Relaxed structures from a DFT study of an O vacancy in amorphous In-Ga-Zn oxide (In:Ga:Zn = 3:2:1)

They can include metastable forms and reference structures, such as a clean host or a free molecule. Learned potentials proposed many of the starting structures, and made any amorphous part.

A periodic cell (Ga24In36O101Zn12), relaxed in HSE06:
173
Lattice="13.0773 0 0 0 13.0773 0 0 0 13.0773" pbc="T T T"
In 1.684 0.562 0.018
In 3.431 10.753 0.053
O 5.199 11.905 0.147
In 1.123 3.848 0.216
O 5.387 6.634 0.621
In 10.636 9.38 0.566
O 0.862 10.377 0.634
Ga 11.849 1.191 0.664
O 12.482 8.111 0.839
In 8.636 12.715 0.797
In 8.899 5.197 0.883
O 2.957 4.772 1.075
O 1.971 2.192 1.253
O 3.142 8.899 1.28
O 7.667 10.908 1.299
O 2.737 12.303 1.28
O 4.893 1.486 1.398
O 0.069 0.144 1.482
Zn 7.77 8.46 1.633
Ga 1.216 8.764 1.634
In 6.824 2.33 1.698
O 5.505 4.022 1.797
O 11.374 2.364 2.03
O 0.227 4.536 1.967
O 8.514 3.534 2.096
O 10.484 5.75 2.077
O 10.945 10.867 2.132
In 12.409 6.394 2.151
O 7.895 6.55 2.233
Zn 4.335 12.877 2.224
In 3.635 2.941 2.284
O 1.36 7.013 2.347
In 12.926 11.34 2.329
O 8.809 0.718 2.514
In 5.979 5.912 2.501
O 9.637 8.64 2.476
O 6.067 9.167 2.493
Ga 2.658 5.753 2.6
Ga 9.701 2.31 2.753
Ga 4.293 8.641 2.764
Zn 1.343 0.752 3.004
Ga 12.628 3.294 3.085
O 4.163 6.792 3.193
O 0.686 9.604 3.204
Ga 6.797 10.816 3.188
O 5.931 12.481 3.252
O 3.23 1 3.565
Ga 10.014 10.079 3.567
In 9.67 6.856 3.691
O 6.598 2.307 3.821
O 0.76 2.295 3.946
O 3.052 4.368 3.896
O 8.563 11.141 3.951
O 11.872 6.954 4.169
O 3.665 9.54 4.209
O 0.604 12.215 4.157
Zn 9.271 13.034 4.306
O 9.447 2.415 4.546
O 11.765 3.953 4.527
Ga 6.29 0.663 4.57
O 6.42 5.418 4.573
Zn 1.947 10.563 4.606
In 7.838 3.733 4.748
Zn 12.672 8.705 4.676
O 11.063 0.283 4.819
O 10.995 9.65 5.036
Zn 1.849 3.326 5.138
O 6.267 10.47 5.075
O 8.997 5.45 5.175
O 8.633 8.087 5.171
Ga 3.32 0.532 5.329
In 4.467 5.82 5.363
O 7.74 0.135 5.626
Ga 7.335 6.879 5.622
Ga 4.934 9.364 5.612
Ga 12.584 12.716 5.594
O 5.629 7.644 5.708
O 5.009 0.993 5.824
In 11.141 2.27 5.782
In 12.014 5.491 5.825
O 2.815 11.944 5.803
O 0.876 9.532 5.945
Zn 7.779 11.17 5.941
O 2.766 6.561 6.042
O 12.866 1.254 6.525
O 2.626 1.81 6.52
O 1.017 3.8 6.846
Zn 2.23 8.22 6.763
In 9.922 8.913 6.764
O 7.949 3.287 6.855
O 0.282 6.541 6.864
O 4.854 4.429 6.953
O 11.017 3.903 7.133
O 10.793 6.892 7.138
O 3.789 9.601 7.058
O 12.242 11.701 7.121
O 9.223 10.989 7.155
In 9.47 5.288 7.344
In 7.933 1.223 7.418
Zn 1.838 5.448 7.369
O 7.57 6.21 7.413
O 10.085 1.289 7.505
In 4.46 2.393 7.468
Ga 3.153 11.282 7.474
Ga 1.04 2.084 7.571
Ga 0.189 10.169 7.584
Zn 6.655 4.386 7.691
O 11.693 9.158 8.142
Ga 12.519 7.425 8.219
In 10.551 12.409 8.223
O 6.052 1.324 8.285
O 8.453 8.746 8.329
O 1.099 8.542 8.376
O 6.06 11.071 8.41
O 1.583 11.134 8.518
O 3.734 12.64 8.625
Ga 7.372 7.413 8.915
In 10.343 2.726 9.003
O 2.628 6.028 8.996
Ga 5.568 12.748 8.98
O 8.339 12.899 8.99
O 5.562 7.503 9.079
In 8.111 10.715 9.098
O 3.642 3.223 9.157
O 0.969 1.339 9.289
In 4.592 5.56 9.303
O 9.793 4.793 9.41
O 6.373 4.593 9.546
In 5.05 9.472 9.699
O 10.199 11.064 9.841
O 12.626 6.578 9.872
In 2.22 9.254 10.007
In 2.083 12.686 9.988
Zn 11.325 9.552 10.079
O 11.17 0.444 10.167
O 11.982 3.144 10.151
O 8.65 2.542 10.256
O 8.066 6.761 10.478
O 6.983 9.824 10.623
Ga 12.69 1.469 10.681
In 8.079 4.571 10.722
O 5.977 13.063 10.742
Ga 3.374 2.682 10.844
In 11.503 5.056 10.793
In 1.864 5.675 10.838
O 0.133 9.525 10.801
In 7.897 0.773 10.892
O 1.953 3.69 11.403
O 4.062 5.805 11.39
O 2.277 11.002 11.396
Ga 10.486 12.214 11.426
O 3.078 0.887 11.46
O 10.872 8.243 11.466
O 0.456 12.79 11.498
Ga 9.253 7.396 11.665
O 1.997 7.67 11.693
In 12.898 7.661 11.843
O 8.604 12.06 11.836
O 4.849 2.856 11.933
Ga 0.305 10.935 12.013
O 9.913 5.634 12.121
O 0.069 5.51 12.187
O 4.811 9.413 12.171
O 11.475 10.921 12.36
In 5.151 0.807 12.476
O 12.941 2.064 12.515
In 6.692 10.595 12.484
In 3.981 7.588 12.58
O 7.362 4.559 12.664
In 5.228 4.694 12.805
O 10.442 0.386 12.984
O 8.739 8.561 12.998
O 7.3 1.156 13.056

A periodic cell (Ga24In36O101Zn12), relaxed in r2SCAN:
173
Lattice="13.0773 0 0 0 13.0773 0 0 0 13.0773" pbc="T T T"
O 7.322 1.097 0.075
In 1.067 3.885 0.29
O 5.35 6.717 0.499
In 10.617 9.4 0.547
Ga 11.741 1.246 0.625
O 0.84 10.438 0.551
In 8.978 5.124 0.919
O 12.574 8.19 0.947
In 8.737 12.537 0.949
O 2.925 4.8 1.036
O 3.225 8.946 1.072
O 2.874 12.311 1.056
O 1.938 2.156 1.293
O 13.067 0.158 1.414
O 4.911 1.395 1.442
Zn 7.72 8.418 1.552
Ga 1.266 8.793 1.565
In 6.81 2.414 1.656
O 5.412 4.011 1.765
O 11.322 2.372 2.058
O 0.227 4.575 2.08
O 10.93 10.884 2.069
O 10.469 5.807 2.155
In 12.403 6.458 2.224
O 7.85 6.56 2.161
In 3.633 2.918 2.277
O 8.495 3.565 2.285
In 12.938 11.337 2.269
Zn 4.253 12.82 2.296
O 1.405 7.069 2.386
O 9.561 8.614 2.442
In 5.938 5.891 2.484
O 6.138 9.302 2.451
O 8.977 0.615 2.591
Ga 2.671 5.764 2.61
Ga 4.341 8.663 2.605
Ga 9.67 2.276 2.848
Zn 1.321 0.854 2.888
Ga 12.555 3.311 3.127
O 4.176 6.863 3.107
O 0.811 9.672 3.155
O 5.825 12.366 3.315
Ga 9.989 10.066 3.502
O 3.193 0.943 3.563
Ga 6.667 10.731 3.586
O 8.485 11.096 3.664
O 6.624 2.219 3.788
O 2.956 4.301 3.818
In 9.498 6.853 3.76
O 0.59 2.193 4.009
O 0.709 12.28 4.042
O 3.742 9.598 4.069
O 11.832 7.038 4.22
O 6.269 5.118 4.405
Zn 9.203 12.889 4.37
Ga 6.248 0.626 4.562
O 11.69 3.934 4.577
Zn 12.801 8.705 4.599
Zn 2.029 10.56 4.587
O 9.39 2.278 4.653
In 7.827 3.771 4.757
O 11.156 9.792 4.87
Zn 1.784 3.324 5.052
O 9.228 5.35 5.183
Ga 3.29 0.471 5.327
O 6.205 10.432 5.342
O 10.908 13.037 5.27
O 8.707 8.251 5.37
Ga 12.747 12.787 5.453
In 4.759 5.738 5.61
Ga 4.783 9.291 5.593
O 7.669 13.068 5.605
O 5.683 7.677 5.706
In 11.866 5.538 5.836
O 4.983 0.93 5.867
In 11.043 2.311 5.882
O 1.064 9.386 5.871
O 2.923 11.855 5.87
O 2.93 6.406 6.082
O 2.484 1.817 6.383
Ga 7.293 8.009 6.544
O 12.723 1.238 6.584
In 10.265 8.979 6.614
O 0.89 3.801 6.742
Zn 7.406 11.168 6.66
O 0.267 6.587 6.815
Zn 2.309 8.051 6.785
O 7.976 3.358 6.89
O 12.687 11.66 6.919
O 3.764 9.453 7.099
O 10.951 3.912 7.225
O 4.932 4.345 7.239
O 10.78 6.936 7.23
O 9.355 10.836 7.189
In 7.884 1.193 7.317
Zn 1.749 5.394 7.279
In 9.329 5.296 7.36
Ga 0.942 2.132 7.528
Ga 0.494 10.129 7.504
In 10.813 12.36 7.527
O 9.952 1.219 7.624
In 4.229 2.204 7.556
O 7.68 6.537 7.648
Ga 3.435 11.301 7.58
O 7.095 9.37 7.807
O 11.923 9.229 7.983
Zn 6.629 3.678 8.19
Ga 12.524 7.421 8.232
O 6.123 1.697 8.343
O 7.327 12.385 8.317
O 1.249 8.504 8.425
O 3.702 0.246 8.496
O 1.833 11.085 8.569
O 4.848 11.185 8.786
O 2.402 5.93 8.97
Ga 5.574 12.928 9.017
In 10.399 2.746 9.089
In 4.349 5.282 9.2
O 5.311 7.271 9.164
O 0.96 1.442 9.254
O 3.627 3.227 9.273
In 5.492 9.327 9.333
In 8.52 10.793 9.285
Ga 7.007 6.631 9.351
O 9.7 4.857 9.452
O 10.765 11.614 9.483
O 6.485 4.831 9.7
O 9.612 9.078 9.85
O 12.214 3.454 9.942
O 12.518 6.689 9.936
Zn 11.387 9.802 9.879
In 2.074 12.792 9.888
O 8.453 2.568 10.009
In 2.071 9.228 10.172
O 11.108 1.072 10.364
O 7.05 9.925 10.595
Ga 12.774 1.829 10.688
O 6.024 0.183 10.76
In 1.639 5.575 10.804
O 13.059 9.507 10.834
In 11.394 5.129 10.854
O 7.964 6.779 10.888
Ga 3.336 2.655 10.957
In 8.231 4.496 10.998
In 7.889 1.023 11.137
O 4.065 9.173 11.108
O 8.735 12.199 11.066
Ga 10.636 12.518 11.206
O 3.91 5.624 11.32
Ga 8.996 8.211 11.331
O 2.143 11.064 11.29
O 1.828 3.571 11.437
O 0.366 12.872 11.434
O 3.063 0.837 11.479
O 1.838 7.598 11.677
In 12.748 7.665 11.933
O 4.83 2.787 12.007
Ga 0.184 11.023 11.964
O 9.964 4.631 12.242
O 10.643 7.825 12.177
O 11.351 11.004 12.193
O 0.004 5.508 12.252
In 3.892 7.488 12.351
In 7.237 10.931 12.375
In 5.084 0.68 12.551
O 12.893 2.172 12.573
In 5.151 4.689 12.794
O 10.33 0.424 12.935
O 7.277 4.371 12.856
O 8.451 9.135 12.933
In 3.465 10.721 12.862
O 5.322 11.616 12.983
In 1.605 0.556 13.051

A periodic cell (Ga24In36O101Zn12), relaxed in HSE06:
173
Lattice="13.0773 0 0 0 13.0773 0 0 0 13.0773" pbc="T T T"
O 7.309 1.118 0.083
In 1.049 3.877 0.282
O 5.336 6.713 0.495
In 10.618 9.41 0.543
Ga 11.75 1.246 0.628
O 0.822 10.442 0.56
In 8.986 5.119 0.918
O 12.59 8.17 0.936
In 8.725 12.569 0.93
O 2.892 4.795 1.04
O 2.893 12.311 1.026
O 3.222 8.96 1.065
O 1.927 2.152 1.275
O 13.073 0.151 1.409
O 4.894 1.408 1.445
Zn 7.719 8.403 1.556
Ga 1.262 8.793 1.566
In 6.786 2.417 1.665
O 5.407 4.018 1.74
O 0.167 4.577 2.034
O 11.318 2.36 2.065
O 10.95 10.841 2.074
In 3.606 2.947 2.228
O 8.499 3.53 2.225
O 10.458 5.822 2.157
O 7.833 6.541 2.166
In 12.394 6.467 2.227
In 12.938 11.338 2.27
Zn 4.237 12.84 2.308
O 1.399 7.07 2.396
O 9.554 8.596 2.447
O 6.134 9.311 2.445
In 5.928 5.878 2.491
O 9.012 0.582 2.598
Ga 2.67 5.773 2.605
Ga 4.341 8.667 2.592
Ga 9.657 2.258 2.837
Zn 1.301 0.86 2.897
Ga 12.532 3.331 3.122
O 4.178 6.868 3.077
O 0.816 9.679 3.153
O 5.819 12.365 3.324
Ga 9.982 10.044 3.497
O 3.168 0.925 3.569
Ga 6.664 10.733 3.585
O 8.484 11.074 3.67
O 6.665 2.205 3.782
O 2.939 4.294 3.787
In 9.489 6.841 3.76
O 0.588 2.227 3.983
O 0.666 12.283 4.046
O 3.749 9.586 4.065
O 11.841 7.031 4.219
O 6.233 5.08 4.404
Zn 9.197 12.861 4.376
Ga 6.247 0.627 4.562
O 9.408 2.308 4.64
O 11.713 3.955 4.596
Zn 12.797 8.716 4.589
Zn 2.037 10.545 4.6
In 7.816 3.763 4.776
O 11.143 9.78 4.869
Zn 1.785 3.32 5.047
O 9.186 5.351 5.176
Ga 3.291 0.472 5.332
O 6.209 10.418 5.337
O 10.883 13.024 5.306
O 8.717 8.239 5.383
Ga 12.719 12.778 5.465
In 4.778 5.738 5.648
Ga 4.792 9.278 5.585
O 7.662 13.07 5.606
O 5.694 7.666 5.709
In 11.888 5.553 5.841
O 4.978 0.956 5.851
In 11.036 2.328 5.884
O 1.05 9.39 5.882
O 2.931 11.857 5.872
O 2.952 6.4 6.106
O 2.494 1.806 6.401
Ga 7.301 8.002 6.549
O 12.72 1.256 6.552
In 10.267 8.981 6.611
Zn 7.397 11.145 6.676
O 0.921 3.792 6.753
O 0.273 6.579 6.842
Zn 2.3 8.05 6.792
O 7.971 3.341 6.888
O 12.67 11.671 6.943
O 3.756 9.449 7.072
O 10.944 3.913 7.22
O 10.787 6.936 7.206
O 9.351 10.822 7.201
In 7.882 1.181 7.309
O 4.933 4.345 7.258
In 9.343 5.3 7.348
Zn 1.76 5.391 7.3
Ga 0.94 2.12 7.518
Ga 0.488 10.137 7.512
In 10.79 12.354 7.53
O 9.941 1.217 7.635
In 4.229 2.189 7.577
O 7.697 6.532 7.646
Ga 3.431 11.281 7.576
O 7.088 9.353 7.811
O 11.919 9.229 7.984
Zn 6.628 3.664 8.196
Ga 12.52 7.431 8.237
O 6.13 1.684 8.328
O 7.326 12.379 8.319
O 1.248 8.518 8.44
O 3.716 0.24 8.515
O 1.833 11.1 8.565
O 4.854 11.17 8.764
O 2.416 5.904 8.998
Ga 5.576 12.915 9.023
In 10.387 2.736 9.093
O 0.959 1.429 9.246
In 4.366 5.282 9.209
O 5.327 7.277 9.172
O 3.672 3.222 9.294
Ga 7.018 6.631 9.341
In 5.507 9.33 9.348
In 8.525 10.809 9.301
O 9.709 4.846 9.434
O 10.739 11.617 9.481
O 6.502 4.837 9.697
O 12.196 3.431 9.935
O 12.463 6.72 9.937
O 9.601 9.101 9.87
Zn 11.383 9.812 9.886
In 2.083 12.792 9.892
O 8.472 2.579 10.056
In 2.06 9.222 10.189
O 11.116 1.058 10.359
O 7.042 9.969 10.596
Ga 12.773 1.813 10.68
O 6.008 0.224 10.757
In 11.412 5.117 10.825
In 1.691 5.571 10.838
O 7.984 6.794 10.866
O 13.058 9.506 10.851
Ga 3.351 2.655 10.972
In 8.259 4.523 10.988
In 7.864 1.038 11.147
O 4.059 9.161 11.101
O 8.726 12.234 11.064
Ga 10.622 12.526 11.208
O 3.936 5.63 11.324
Ga 9.008 8.215 11.34
O 2.151 11.052 11.289
O 1.849 3.574 11.449
O 0.395 12.867 11.439
O 3.067 0.84 11.483
O 1.846 7.592 11.678
In 12.749 7.653 11.926
O 4.828 2.792 12.037
Ga 0.182 11.025 11.972
O 9.977 4.704 12.228
O 0.021 5.503 12.209
O 10.657 7.869 12.185
O 11.351 11.02 12.185
In 3.903 7.492 12.344
In 7.249 10.936 12.387
In 5.077 0.679 12.559
O 12.888 2.168 12.562
O 7.299 4.417 12.827
In 5.195 4.701 12.772
In 3.478 10.723 12.848
O 10.335 0.43 12.943
O 8.446 9.133 12.936
O 5.326 11.617 12.946
In 1.614 0.548 13.051
